Relaxed surfaces of C18Li7Ga3 (P3m1)

Miller indices refer to the conventional cell with roughly a = 4.3 Å, c = 35.2 Å. A slab's termination, or an adsorbate's site, needn't be the most stable one. Unless it was free, the lattice is the bulk crystal's, which may come from another functional.

A (0001) slab (36 C, 6 Ga and 14 Li atoms), relaxed in r2SCAN+rVV10 with the first 38 atoms held:
56
Lattice="4.3026 0 0 -2.1513 3.7262 0 0 0 47.1927" pbc="T T F"
Li 2.151 1.242 11.628
Ga 0 0 12.595
Ga 0 2.484 13.532
Li 2.151 1.242 14.32
Li 0 0 15.327
Li 0 2.484 16.245
Ga 2.151 1.242 17.235
Ga 0 0 18.097
Li 0 2.484 18.78
Li 2.151 1.242 20.042
C 1.434 0 22.057
C 2.868 0 22.057
C -0.717 1.242 22.057
C 0.717 1.242 22.057
C -1.434 2.484 22.057
C 1.434 2.484 22.057
Li 0 0 23.874
C 1.436 0 25.683
C 2.867 0 25.683
C -0.718 1.243 25.683
C 0.718 1.243 25.683
C -1.434 2.483 25.683
C 1.434 2.483 25.683
Li 0 0 27.496
C 1.436 0 29.307
C 2.867 0 29.307
C -0.718 1.243 29.307
C 0.718 1.243 29.307
C -1.434 2.483 29.307
C 1.434 2.483 29.307
Li 0 0 31.11
C 1.436 0 32.914
C 2.867 0 32.914
C -0.718 1.243 32.914
C 0.718 1.243 32.914
C -1.434 2.483 32.914
C 1.434 2.483 32.914
Li 0 0 34.727
Li 0 0 7.2
Li 0 2.484 8.368
Ga 2.151 1.242 8.864
Ga 0 0 9.887
Li 0 2.484 10.907
C 1.436 0 36.535
C 2.867 0 36.535
C -0.718 1.243 36.535
C 0.718 1.243 36.535
C -1.434 2.483 36.535
C 1.434 2.483 36.535
Li 0 0 38.356
C 1.434 0 40.188
C 2.869 0 40.188
C -0.717 1.242 40.188
C 0.717 1.242 40.188
C -1.434 2.484 40.188
C 1.434 2.484 40.188

A (10-12) slab (108 C, 18 Ga and 42 Li atoms), relaxed in r2SCAN+rVV10 with the first 66 atoms held:
168
Lattice="4.3026 0 0 0 36.0013 0 0 0 24.9944" pbc="T T F"
Li 2.151 5.27 10.41
C 1.434 23.338 10.423
C 2.869 23.338 10.423
Li 2.151 17.765 10.515
Li 0 0.514 10.673
Li 0 12.524 10.675
C 0.718 30.671 10.707
C 3.585 30.671 10.707
C 0.716 19.535 10.889
C 3.587 19.535 10.889
Li 2.151 7.904 10.967
C 1.434 26.867 11.17
C 2.869 26.867 11.17
Ga 0 3.281 11.259
Li 2.151 21.308 11.265
C 1.434 15.73 11.354
C 2.869 15.73 11.354
C 0.717 34.215 11.457
C 3.585 34.215 11.457
Ga 2.151 10.756 11.571
C 0.716 23.08 11.639
C 3.587 23.08 11.639
Ga 0 5.959 11.825
C 1.434 30.414 11.92
C 2.869 30.414 11.92
Li 2.151 24.845 12.013
C 1.434 19.277 12.106
C 2.869 19.277 12.106
Li 2.151 1.547 12.162
Li 2.151 13.502 12.152
Li 0 8.632 12.391
C 0.716 26.61 12.386
C 3.587 26.61 12.386
C 0.717 15.473 12.569
C 3.586 15.473 12.569
Li 2.151 4.033 12.688
C 1.434 33.958 12.671
C 2.869 33.958 12.671
Li 2.151 28.383 12.761
C 1.434 22.823 12.856
C 2.869 22.823 12.856
Ga 0 11.341 12.964
C 0.716 30.157 13.137
C 3.587 30.157 13.137
Ga 2.151 6.618 13.234
C 0.718 19.021 13.318
C 3.585 19.021 13.318
Ga 0 1.823 13.49
Li 2.151 31.929 13.512
C 1.434 26.352 13.602
C 2.869 26.352 13.602
Li 2.151 9.273 13.796
C 1.434 15.216 13.784
C 2.868 15.216 13.784
C 0.716 33.701 13.886
C 3.586 33.701 13.886
Li 0 4.499 14.056
C 0.718 22.566 14.069
C 3.585 22.566 14.069
Li 0 16.993 14.16
Li 2.151 11.753 14.321
Li 2.151 35.744 14.319
C 1.434 29.899 14.353
C 2.869 29.899 14.353
C 1.436 18.763 14.535
C 2.867 18.763 14.535
Li 2.151 11.921 6.53
Li 0 14.331 6.509
Li 0 5.652 6.607
Li 0 29.754 6.567
Li 0 33.244 6.855
Li 0 0.118 6.973
Li 0 22.621 7.032
C 1.487 31.427 7.126
C 2.815 31.427 7.126
Li 0 25.529 7.235
Ga 2.151 3.817 7.468
C 1.494 20.914 7.51
C 2.809 20.914 7.51
C 0.654 27.796 7.631
C 3.648 27.796 7.631
C 0.651 15.899 7.722
C 3.651 15.899 7.722
C 1.468 34.824 7.8
C 2.835 34.824 7.8
Ga 0 11.906 7.94
Ga 2.151 6.315 8.137
C 1.472 24.069 8.074
C 2.831 24.069 8.074
Li 2.151 9.007 8.198
C 0.717 31.2 8.311
C 3.585 31.2 8.311
C 0.713 20.311 8.526
C 3.589 20.311 8.526
C 1.445 27.485 8.785
C 2.858 27.485 8.785
C 1.444 15.999 8.896
C 2.858 15.999 8.896
Li 0 4.442 9
C 0.728 34.663 9.023
C 3.575 34.663 9.023
Ga 2.151 11.714 9.199
C 0.72 23.704 9.234
C 3.583 23.704 9.234
Ga 0 7.187 9.349
C 1.437 30.938 9.514
C 2.865 30.938 9.514
C 1.431 19.86 9.679
C 2.872 19.86 9.679
Ga 2.151 2.69 9.779
Li 0 9.944 9.936
C 0.715 27.171 9.966
C 3.588 27.171 9.966
C 0.718 15.921 10.128
C 3.585 15.921 10.128
C 1.433 34.458 10.246
C 2.869 34.458 10.246
Li 0 7.207 14.687
C 0.715 26.064 14.811
C 3.588 26.064 14.811
Ga 2.151 2.496 14.93
C 0.714 14.973 15.002
C 3.588 14.973 15.002
C 1.431 33.429 15.109
C 2.872 33.429 15.109
Ga 0 10.271 15.307
C 1.437 22.29 15.26
C 2.865 22.29 15.26
C 0.719 29.567 15.551
C 3.584 29.567 15.551
Ga 2.151 5.276 15.66
C 0.715 18.539 15.754
C 3.587 18.539 15.754
C 1.445 25.768 15.996
C 2.858 25.768 15.996
Li 0 1.187 16.169
C 1.439 14.808 16.223
C 2.863 14.808 16.223
C 0.731 33.072 16.301
C 3.572 33.072 16.301
Li 2.151 7.795 16.371
C 0.718 22.013 16.461
C 3.585 22.013 16.461
Li 0 3.738 16.56
Ga 2.151 10.407 16.665
C 1.473 29.224 16.72
C 2.829 29.224 16.72
C 1.487 18.403 16.959
C 2.816 18.403 16.959
Ga 0 6.189 17.06
C 0.654 25.475 17.155
C 3.648 25.475 17.155
Li 0 12.534 17.269
C 0.663 14.807 17.43
C 3.639 14.807 17.43
Ga 2.151 2.731 17.525
Li 0 30.806 17.476
C 1.454 32.633 17.46
C 2.848 32.633 17.46
C 1.486 21.76 17.642
C 2.816 21.76 17.642
Li 0 27.787 17.575
Li 0 9.031 17.773
Li 2.151 16.425 18.041
Li 0 19.935 17.989
Li 0 23.471 18.174
Li 2.151 5.265 18.458
Li 0 32.939 18.875

A (0001) slab (36 C, 6 Ga and 14 Li atoms), relaxed in r2SCAN+rVV10 with the first 38 atoms held:
56
Lattice="4.3026 0 0 -2.1513 3.7262 0 0 0 47.267" pbc="T T F"
Li 0 0 12.469
C 1.436 0 14.28
C 2.867 0 14.28
C -0.718 1.243 14.28
C 0.718 1.243 14.28
C -1.434 2.483 14.28
C 1.434 2.483 14.28
Li 0 0 16.084
C 1.436 0 17.888
C 2.867 0 17.888
C -0.718 1.243 17.888
C 0.718 1.243 17.888
C -1.434 2.483 17.888
C 1.434 2.483 17.888
Li 0 0 19.7
C 1.436 0 21.513
C 2.867 0 21.513
C -0.718 1.243 21.513
C 0.718 1.243 21.513
C -1.434 2.483 21.513
C 1.434 2.483 21.513
Li 0 0 23.325
C 1.435 0 25.136
C 2.868 0 25.136
C -0.718 1.243 25.136
C 0.718 1.243 25.136
C -1.434 2.483 25.136
C 1.434 2.483 25.136
Li 0 0 27.225
Li 0 2.484 28.543
Ga 2.151 1.242 29.088
Ga 0 0 30.053
Li 0 2.484 31.084
Li 2.151 1.242 31.823
Ga 0 0 32.789
Ga 0 2.484 33.726
Li 2.151 1.242 34.515
Li 0 0 35.522
C 1.434 0 6.986
C 2.869 0 6.986
C -0.717 1.242 6.986
C 0.717 1.242 6.986
C -1.434 2.484 6.986
C 1.434 2.484 6.986
Li 0 0 8.827
C 1.436 0 10.658
C 2.867 0 10.658
C -0.718 1.243 10.658
C 0.718 1.243 10.658
C -1.434 2.483 10.658
C 1.434 2.483 10.658
Li 0 2.484 36.431
Ga 2.151 1.242 37.341
Ga 0 0 38.376
Li 0 2.484 38.949
Li 2.151 1.242 40.055

A (01-13) slab (108 C, 18 Ga and 42 Li atoms), relaxed in r2SCAN+rVV10 with the first 66 atoms held:
168
Lattice="4.3026 0 0 -2.1513 36.9529 0 0 0 24.7996" pbc="T T F"
C 1.433 20.534 10.399
C 2.869 20.534 10.399
C -0.716 24.365 10.488
C 0.716 24.365 10.488
C -1.434 28.179 10.582
C 1.434 28.179 10.582
C -0.718 32.01 10.666
C 0.718 32.01 10.666
C -1.435 35.839 10.756
C 1.435 35.839 10.756
Li 0 2.509 10.909
Li 2.151 22.638 11.036
Li 2.151 6.011 11.1
Li 0 9.913 11.165
Li 2.151 13.579 11.305
Li 0 34.113 11.303
C 1.434 17.078 11.497
C 2.868 17.078 11.497
C -0.716 20.91 11.584
C 0.716 20.91 11.584
C -1.434 24.741 11.673
C 1.434 24.741 11.673
C -0.718 28.554 11.763
C 0.718 28.554 11.763
Ga 2.151 3.405 11.928
C -1.436 32.386 11.851
C 1.436 32.386 11.851
C -0.717 36.215 11.94
C 0.717 36.215 11.94
Ga 0 7.308 11.992
Li 2.151 11.163 12.071
Li 0 15.158 12.107
Li 2.151 19.186 12.131
Li 0 30.658 12.4
C -0.717 17.454 12.681
C 0.717 17.454 12.681
Ga 0 4.7 12.82
C 1.434 21.287 12.769
C 2.869 21.287 12.769
Ga 2.151 8.577 12.892
C -0.718 25.116 12.854
C 0.718 25.116 12.854
C -1.436 28.93 12.948
C 1.436 28.93 12.948
Ga 0 12.483 12.956
C -0.718 32.762 13.036
C 0.718 32.762 13.036
C -1.434 36.59 13.123
C 1.434 36.59 13.123
Li 0 27.211 13.494
Li 0 2.004 13.675
Li 2.151 6.059 13.692
Li 0 9.704 13.838
Ga 2.151 13.679 13.879
C 1.434 17.83 13.865
C 2.869 17.83 13.865
C -0.718 21.662 13.951
C 0.718 21.662 13.951
C -1.436 25.492 14.039
C 1.436 25.492 14.039
C -0.718 29.306 14.133
C 0.718 29.306 14.133
C -1.434 33.137 14.218
C 1.434 33.137 14.218
C 1.435 0.013 14.307
C 2.868 0.013 14.307
Li 0 14.737 6.538
Li 2.151 3.368 6.704
Li 2.151 24.804 6.981
Li 0 5.413 7.109
Li 2.151 32.464 7.206
C -0.655 26.613 7.289
C 0.655 26.613 7.289
Li 0 21.409 7.401
Li 2.151 8.462 7.519
Li 0 18.152 7.534
C -0.658 34.219 7.486
C 0.658 34.219 7.486
Li 2.151 29.621 7.678
Ga 0 2.687 8.126
C -0.698 15.68 8.068
C 0.698 15.68 8.068
C 1.474 19.697 8.086
C 2.829 19.697 8.086
Li 2.151 14.204 8.209
C -0.666 23.493 8.193
C 0.666 23.493 8.193
C -1.436 27.239 8.306
C 1.436 27.239 8.306
Ga 2.151 6.032 8.433
Li 0 10.349 8.399
C -0.682 31.109 8.374
C 0.682 31.109 8.374
Li 2.151 0.742 8.503
C -1.438 34.902 8.453
C 1.438 34.902 8.453
Ga 0 7.383 9.117
C 1.425 16.263 9.154
C 2.877 16.263 9.154
C -0.718 20.117 9.232
C 0.718 20.117 9.232
Ga 2.151 11.441 9.35
C 1.434 23.919 9.329
C 2.869 23.919 9.329
Ga 2.151 3.455 9.375
C -0.716 27.746 9.433
C 0.716 27.746 9.433
C -1.429 31.553 9.51
C 1.429 31.553 9.51
C -0.721 35.448 9.572
C 0.721 35.448 9.572
Li 0 4.906 9.952
Li 2.151 8.605 10.185
Ga 0 12.392 10.316
C -0.717 16.692 10.315
C 0.717 16.692 10.315
Li 2.151 3.541 14.557
Li 0 23.733 15.005
Li 0 7.042 15.066
C -0.718 18.161 15.057
C 0.718 18.161 15.057
Li 0 11.866 15.155
C 1.43 21.919 15.159
C 2.873 21.919 15.159
C -0.72 25.906 15.221
C 0.72 25.906 15.221
C 0.721 0.807 15.305
C 3.581 0.807 15.305
C -1.43 29.741 15.302
C 1.43 29.741 15.302
Li 2.151 9.903 15.442
C -0.715 33.407 15.415
C 0.715 33.407 15.415
Li 2.151 35.472 15.501
Li 0 14.469 15.583
C 1.436 1.915 15.906
C 2.867 1.915 15.906
C 1.433 18.499 16.237
C 2.869 18.499 16.237
Ga 0 3.435 16.313
Ga 2.151 5.329 16.416
Ga 2.151 12.575 16.414
C -0.717 21.99 16.396
C 0.717 21.99 16.396
C -1.438 26.411 16.353
C 1.438 26.411 16.353
C -0.679 30.105 16.463
C 0.679 30.105 16.463
C -1.44 33.517 16.655
C 1.44 33.517 16.655
Ga 2.151 7.706 17.046
Ga 0 9.099 16.977
C -0.657 27.051 17.344
C 0.657 27.051 17.344
C -0.674 18.915 17.382
C 0.674 18.915 17.382
Ga 0 11.659 17.524
C 1.48 21.761 17.591
C 2.822 21.761 17.591
Li 2.151 28.741 17.613
Li 2.151 31.496 17.648
Li 2.151 2.892 17.692
C -0.645 33.416 17.83
C 0.645 33.416 17.83
Li 0 6.045 17.939
Li 2.151 10.251 18.382
Li 2.151 19.945 18.415
Li 0 20.608 18.46

A (10-13) slab (108 C, 18 Ga and 42 Li atoms), relaxed in r2SCAN+rVV10 with the first 64 atoms held:
168
Lattice="4.3026 0 0 2.1513 36.9529 0 0 0 24.5821" pbc="T T F"
Li 4.303 5.635 10.236
Li 2.151 10.412 10.449
C 3.585 35.463 10.582
C 5.02 35.463 10.582
C 2.869 31.635 10.668
C 5.736 31.635 10.668
C 1.434 23.989 10.85
C 2.869 23.989 10.85
C 3.587 27.803 10.756
C 5.018 27.803 10.756
Ga 2.151 3.572 10.885
C 3.585 20.159 10.935
C 5.02 20.159 10.935
C 1.434 16.327 11.023
C 2.868 16.327 11.023
Li 4.303 8.202 11.051
Li 2.151 12.828 11.216
Li 2.151 29.53 11.304
Li 4.303 1.758 11.612
Li 4.303 18.059 11.573
Ga 2.151 6.181 11.712
C 2.869 35.088 11.764
C 5.736 35.088 11.764
Ga 4.303 10.98 11.932
C 2.869 27.427 11.941
C 5.736 27.427 11.941
C 3.587 31.259 11.853
C 5.018 31.259 11.853
C 3.585 23.614 12.031
C 5.02 23.614 12.031
C 1.436 19.783 12.12
C 2.867 19.783 12.12
C 3.585 15.951 12.207
C 5.02 15.951 12.207
Li 4.303 4.18 12.38
Li 2.151 32.986 12.401
Li 2.151 8.785 12.539
Li 4.303 21.511 12.669
Li 4.303 13.655 12.781
C 3.586 34.712 12.949
C 5.019 34.712 12.949
Ga 2.151 1.902 12.96
C 2.869 30.883 13.038
C 5.736 30.883 13.038
C 3.585 27.052 13.123
C 5.02 27.052 13.123
Ga 4.303 6.698 13.18
C 1.436 23.237 13.216
C 2.867 23.237 13.216
C 3.585 19.407 13.305
C 5.02 19.407 13.305
Ga 2.151 11.425 13.377
C 1.434 15.575 13.391
C 2.868 15.575 13.391
Li 2.151 36.703 13.581
Li 2.151 4.508 13.788
Li 4.303 24.956 13.762
Li 4.303 9.285 14.001
C 2.869 34.336 14.133
C 5.737 34.336 14.133
C 3.585 30.508 14.219
C 5.02 30.508 14.219
C 2.867 26.676 14.308
C 5.738 26.676 14.308
Li 2.151 22.911 6.243
Li 2.151 6.796 6.577
Li 2.151 19 6.628
Li 4.303 31.108 6.811
Li 2.151 2.516 6.984
Ga 4.303 4.942 7.033
Li 4.303 35.316 6.977
Li 4.303 12.935 7.079
C 3.643 24.243 7.207
C 4.962 24.243 7.207
C 1.498 21.083 7.402
C 2.805 21.083 7.402
C 3.643 33.374 7.459
C 4.962 33.374 7.459
C 3.635 17.656 7.575
C 4.97 17.656 7.575
C 2.818 29.606 7.556
C 5.788 29.606 7.556
C 0.694 1.066 7.985
C 3.609 1.066 7.985
Ga 4.303 7.164 8.21
Ga 2.151 12.273 8.42
C 1.434 24.336 8.401
C 2.868 24.336 8.401
Li 4.303 9.843 8.464
C 3.588 28.871 8.504
C 5.017 28.871 8.504
C 2.859 32.726 8.464
C 5.746 32.726 8.464
C 3.596 20.826 8.565
C 5.009 20.826 8.565
C 3.578 36.89 8.564
C 5.027 36.89 8.564
Li 2.151 5.115 8.709
C 1.434 17.132 8.667
C 2.869 17.132 8.667
Ga 4.303 3.156 8.875
Li 2.151 14.905 8.857
Li 2.151 1.725 9.329
Ga 2.151 7.874 9.402
C 3.589 32.153 9.542
C 5.016 32.153 9.542
C 2.863 36.07 9.509
C 5.742 36.07 9.509
C 3.583 24.23 9.638
C 5.022 24.23 9.638
C 2.874 28.273 9.59
C 5.732 28.273 9.59
Ga 4.303 12.34 9.717
C 1.436 20.514 9.746
C 2.867 20.514 9.746
C 3.584 16.694 9.831
C 5.021 16.694 9.831
Li 2.151 26.071 9.783
Ga 4.303 2.287 14.432
C 3.586 22.85 14.405
C 5.019 22.85 14.405
C 1.437 18.998 14.478
C 2.866 18.998 14.478
C 3.585 15.156 14.55
C 5.02 15.156 14.55
Li 2.151 7.348 15.032
Li 2.151 0.468 15.308
Ga 4.303 5.122 15.338
C 3.575 33.889 15.294
C 5.03 33.889 15.294
C 2.858 30.083 15.367
C 5.748 30.083 15.367
C 3.588 26.283 15.482
C 5.017 26.283 15.482
Ga 2.151 10.216 15.588
Li 4.303 12.141 15.641
C 3.596 18.569 15.623
C 5.01 18.569 15.623
C 1.432 22.468 15.584
C 2.871 22.468 15.584
C 1.425 14.662 15.683
C 2.878 14.662 15.683
Li 2.151 2.972 16.044
C 3.648 29.646 16.482
C 4.958 29.646 16.482
C 2.843 33.456 16.455
C 5.763 33.456 16.455
Ga 4.303 9.471 16.686
C 1.496 18.113 16.728
C 2.806 18.113 16.728
C 2.815 25.96 16.655
C 5.79 25.96 16.655
Ga 4.303 1.227 16.822
Ga 2.151 5.424 16.818
C 3.608 14.073 16.78
C 4.997 14.073 16.78
C 3.624 22.107 16.751
C 4.982 22.107 16.751
Li 4.303 31.915 17.078
Li 4.303 6.834 17.376
Li 2.151 16.004 17.428
Li 2.151 20.587 17.417
Li 2.151 23.787 17.434
Li 4.303 27.585 17.37
Li 4.303 34.564 17.473
Li 2.151 12.843 17.667
Li 4.303 3.815 17.824
Li 2.151 8.526 17.824

A (10-13) slab (108 C, 18 Ga and 42 Li atoms), relaxed in r2SCAN+rVV10 with the first 67 atoms held:
168
Lattice="4.3026 0 0 2.1513 36.9529 0 0 0 24.6266" pbc="T T F"
C 3.585 33.208 10.407
C 5.02 33.208 10.407
C 2.869 29.38 10.493
C 5.736 29.38 10.493
C 3.587 25.549 10.582
C 5.018 25.549 10.582
Ga 2.151 1.318 10.71
C 1.434 21.734 10.675
C 2.869 21.734 10.675
C 1.434 14.072 10.849
C 2.868 14.072 10.849
C 3.585 17.905 10.761
C 5.02 17.905 10.761
Li 4.303 5.947 10.876
Li 2.151 10.574 11.041
Li 2.151 27.276 11.13
Li 4.303 15.804 11.398
Li 2.151 36.456 11.437
Ga 2.151 3.926 11.538
C 2.869 32.833 11.59
C 5.736 32.833 11.59
C 3.587 29.004 11.678
C 5.018 29.004 11.678
Ga 4.303 8.725 11.758
C 2.869 25.173 11.767
C 5.736 25.173 11.767
C 1.436 17.529 11.946
C 2.867 17.529 11.946
C 3.585 21.359 11.857
C 5.02 21.359 11.857
C 3.585 13.697 12.033
C 5.02 13.697 12.033
Li 4.303 1.926 12.206
Li 2.151 30.731 12.226
Li 2.151 6.531 12.365
Li 4.303 19.257 12.494
Li 4.303 11.401 12.607
C 3.586 32.457 12.774
C 5.019 32.457 12.774
Ga 4.303 36.6 12.786
C 3.585 24.797 12.948
C 5.02 24.797 12.948
C 2.869 28.628 12.863
C 5.736 28.628 12.863
Ga 4.303 4.444 13.005
C 1.436 20.983 13.042
C 2.867 20.983 13.042
C 3.585 17.153 13.131
C 5.02 17.153 13.131
Ga 2.151 9.171 13.202
C 1.434 13.321 13.216
C 2.868 13.321 13.216
Li 2.151 34.448 13.406
Li 2.151 2.254 13.613
Li 4.303 22.702 13.587
Li 4.303 7.03 13.826
C 3.585 28.253 14.045
C 5.02 28.253 14.045
C 2.869 32.081 13.959
C 5.737 32.081 13.959
C 1.436 24.421 14.133
C 2.867 24.421 14.133
C 3.585 20.607 14.227
C 5.02 20.607 14.227
Ga 4.303 0.191 14.262
C 1.433 16.778 14.312
C 2.869 16.778 14.312
Li 2.151 1.37 6.084
Li 2.151 20.668 6.064
Li 2.151 4.487 6.514
Li 2.151 16.762 6.459
Li 4.303 10.79 6.915
Ga 4.303 2.599 7.018
C 3.644 21.997 7.034
C 4.961 21.997 7.034
Li 4.303 29.016 7.056
C 1.498 18.844 7.232
C 2.805 18.844 7.232
C 3.635 15.421 7.407
C 4.97 15.421 7.407
C 2.809 27.276 7.362
C 5.796 27.276 7.362
Li 4.303 31.877 7.535
Ga 4.303 4.89 8.086
Li 4.303 7.594 8.236
Ga 2.151 10.08 8.227
C 1.435 22.085 8.228
C 2.868 22.085 8.228
C 2.831 30.36 8.235
C 5.774 30.36 8.235
C 3.65 34.104 8.168
C 4.955 34.104 8.168
C 3.589 26.57 8.309
C 5.016 26.57 8.309
C 3.597 18.582 8.393
C 5.009 18.582 8.393
C 1.434 14.893 8.497
C 2.869 14.893 8.497
Li 4.303 36.23 8.567
Li 2.151 2.916 8.666
Li 2.151 12.681 8.718
Ga 4.303 1.07 9.126
Ga 2.151 5.572 9.314
C 3.583 29.868 9.348
C 5.022 29.868 9.348
C 2.857 33.638 9.265
C 5.748 33.638 9.265
C 2.873 26.001 9.411
C 5.733 26.001 9.411
Ga 4.303 10.079 9.526
C 3.583 21.977 9.464
C 5.022 21.977 9.464
C 1.436 18.264 9.573
C 2.866 18.264 9.573
Li 2.151 23.816 9.626
C 3.584 14.448 9.659
C 5.021 14.448 9.659
Li 2.151 8.144 10.112
Li 4.303 3.428 10.182
C 3.584 12.904 14.377
C 5.021 12.904 14.377
Li 2.151 5.054 14.863
Li 4.303 35.203 14.914
Ga 4.303 2.933 15.116
C 3.589 31.655 15.127
C 5.017 31.655 15.127
C 2.865 27.845 15.199
C 5.74 27.845 15.199
C 3.587 24.043 15.314
C 5.018 24.043 15.314
Ga 2.151 7.938 15.411
C 1.432 20.23 15.409
C 2.87 20.23 15.409
Li 4.303 9.875 15.513
C 1.424 12.415 15.512
C 2.878 12.415 15.512
C 3.596 16.359 15.462
C 5.01 16.359 15.462
Li 2.151 0.579 15.885
C 2.859 31.219 16.275
C 5.746 31.219 16.275
C 3.586 27.423 16.357
C 5.019 27.423 16.357
Ga 2.151 35.531 16.378
Ga 4.303 7.191 16.518
C 1.487 23.723 16.485
C 2.816 23.723 16.485
Ga 2.151 3.072 16.617
C 0.696 11.821 16.608
C 3.607 11.821 16.608
C 1.496 15.903 16.567
C 2.806 15.903 16.567
C 3.624 19.874 16.578
C 4.981 19.874 16.578
Li 4.303 33.142 17.116
Li 4.303 4.529 17.235
Li 2.151 13.789 17.243
Li 2.151 21.555 17.247
Li 2.151 18.36 17.255
C 3.647 30.757 17.377
C 4.958 30.757 17.377
Li 4.303 1.421 17.476
Li 2.151 10.612 17.517
C 2.815 27.017 17.493
C 5.79 27.017 17.493
Li 2.151 6.288 17.664
Li 4.303 25.161 17.656
Li 4.303 28.691 18.214

A (01-11) slab (108 C, 18 Ga and 42 Li atoms), relaxed in r2SCAN+rVV10 with the first 64 atoms held:
168
Lattice="4.3026 0 0 -2.1513 35.4181 0 0 0 25.9951" pbc="T T F"
C 1.434 0.275 10.884
C 2.869 0.275 10.884
Li 2.151 10.734 11.027
C 1.434 21.163 11.174
C 2.869 21.163 11.174
Ga 2.151 8.017 11.314
C -0.718 32.091 11.264
C 0.718 32.091 11.264
Ga 2.151 5.295 11.602
C 1.434 17.557 11.554
C 2.869 17.557 11.554
C -0.718 28.485 11.646
C 0.718 28.485 11.646
Li 2.151 2.483 11.9
Li 0 14.299 11.899
C -0.718 24.898 12.025
C 0.718 24.898 12.025
C 0.716 0.406 12.119
C 3.586 0.406 12.119
Li 0 11.778 12.165
Li 0 34.023 12.31
C -0.718 21.294 12.407
C 0.718 21.294 12.407
Ga 0 9.079 12.451
C -1.436 32.221 12.501
C 1.436 32.221 12.501
Li 0 6.452 12.729
Li 0 30.418 12.691
C -0.717 17.688 12.789
C 0.717 17.688 12.789
C -1.436 28.616 12.882
C 1.436 28.616 12.882
Li 0 3.925 12.996
Li 2.151 15.684 13.001
Li 0 26.822 13.072
Ga 2.151 12.893 13.296
C -1.436 25.028 13.262
C 1.436 25.028 13.262
C 1.434 0.536 13.355
C 2.869 0.536 13.355
Li 0 23.227 13.452
Li 2.151 9.994 13.603
C 1.436 21.425 13.643
C 2.867 21.425 13.643
C -0.718 32.352 13.737
C 0.718 32.352 13.737
Li 0 19.625 13.833
Li 2.151 7.317 13.886
C 1.434 17.818 14.025
C 2.868 17.818 14.025
C -0.718 28.747 14.118
C 0.718 28.747 14.118
Ga 2.151 4.598 14.174
Ga 0 13.88 14.441
C -0.718 25.159 14.498
C 0.718 25.159 14.498
C 0.718 0.667 14.589
C 3.585 0.667 14.589
Li 0 11.126 14.732
C -0.718 21.555 14.879
C 0.718 21.555 14.879
Ga 0 8.409 15.02
C -1.434 32.483 14.97
C 1.434 32.483 14.97
Li 0 2.389 6.034
Li 2.151 30.148 6.848
Li 2.151 34.261 7.036
Li 0 9.957 7.133
Ga 0 13.32 7.24
Li 2.151 26.369 7.248
C 0.691 1.04 7.326
C 3.611 1.04 7.326
Li 2.151 2.555 7.61
Li 2.151 22.603 7.605
C -1.491 32.173 7.609
C 1.491 32.173 7.609
Li 2.151 15.631 7.677
Ga 0 4.634 7.767
Ga 0 7.211 7.765
C -1.489 28.377 7.986
C 1.489 28.377 7.986
Li 2.151 18.794 8.209
Li 2.151 11.718 8.275
C 1.426 0.491 8.426
C 2.876 0.491 8.426
C -1.489 24.579 8.379
C 1.489 24.579 8.379
Ga 2.151 8.495 8.538
C 1.489 20.828 8.777
C 2.813 20.828 8.777
C -0.709 32.095 8.806
C 0.709 32.095 8.806
Li 2.151 5.726 8.965
Li 0 15.397 9.068
C 1.458 16.839 9.192
C 2.844 16.839 9.192
C -0.709 28.381 9.188
C 0.709 28.381 9.188
Ga 0 12.436 9.641
C -0.709 24.679 9.575
C 0.709 24.679 9.575
C 0.715 0.299 9.651
C 3.587 0.299 9.651
Li 0 9.562 9.804
C -0.708 21.005 9.965
C 0.708 21.005 9.965
C -1.437 32.061 10.025
C 1.437 32.061 10.025
Li 0 6.873 10.287
C -0.725 17.303 10.339
C 0.725 17.303 10.339
Ga 0 4.232 10.371
C -1.436 28.415 10.407
C 1.436 28.415 10.407
Ga 2.151 13.374 10.589
C -1.436 24.783 10.79
C 1.436 24.783 10.79
Ga 0 5.471 15.317
C -0.711 17.943 15.258
C 0.711 17.943 15.258
C -1.436 28.932 15.345
C 1.436 28.932 15.345
Li 0 2.79 15.449
C -1.436 25.348 15.724
C 1.436 25.348 15.724
C 1.433 0.959 15.792
C 2.869 0.959 15.792
Li 2.151 14.782 16.005
C 1.435 21.754 16.104
C 2.868 21.754 16.104
Li 2.151 11.903 16.177
C -0.708 32.703 16.17
C 0.708 32.703 16.17
Ga 2.151 9.101 16.275
C 1.432 18.114 16.482
C 2.87 18.114 16.482
C -0.709 29.151 16.544
C 0.709 29.151 16.544
Ga 0 13.152 16.834
Li 2.151 4.68 16.914
C -0.709 25.571 16.922
C 0.709 25.571 16.922
C 0.71 1.319 16.98
C 3.592 1.319 16.98
Li 0 7.294 17.35
C -0.71 21.996 17.298
C 0.71 21.996 17.298
C -1.49 32.986 17.332
C 1.49 32.986 17.332
Li 0 10.353 17.502
C -0.725 18.348 17.686
C 0.725 18.348 17.686
C -1.489 29.404 17.715
C 1.489 29.404 17.715
Li 2.151 34.909 17.98
C -1.49 25.818 18.094
C 1.49 25.818 18.094
Ga 0 3.043 18.197
Li 2.151 1.697 18.442
C 1.49 22.283 18.46
C 2.813 22.283 18.46
Li 2.151 31.275 18.567
C 1.461 18.683 18.873
C 2.842 18.683 18.873
Li 2.151 27.696 18.934
Li 2.151 24.132 19.331
Li 2.151 20.503 19.565
Li 0 18.531 20.236
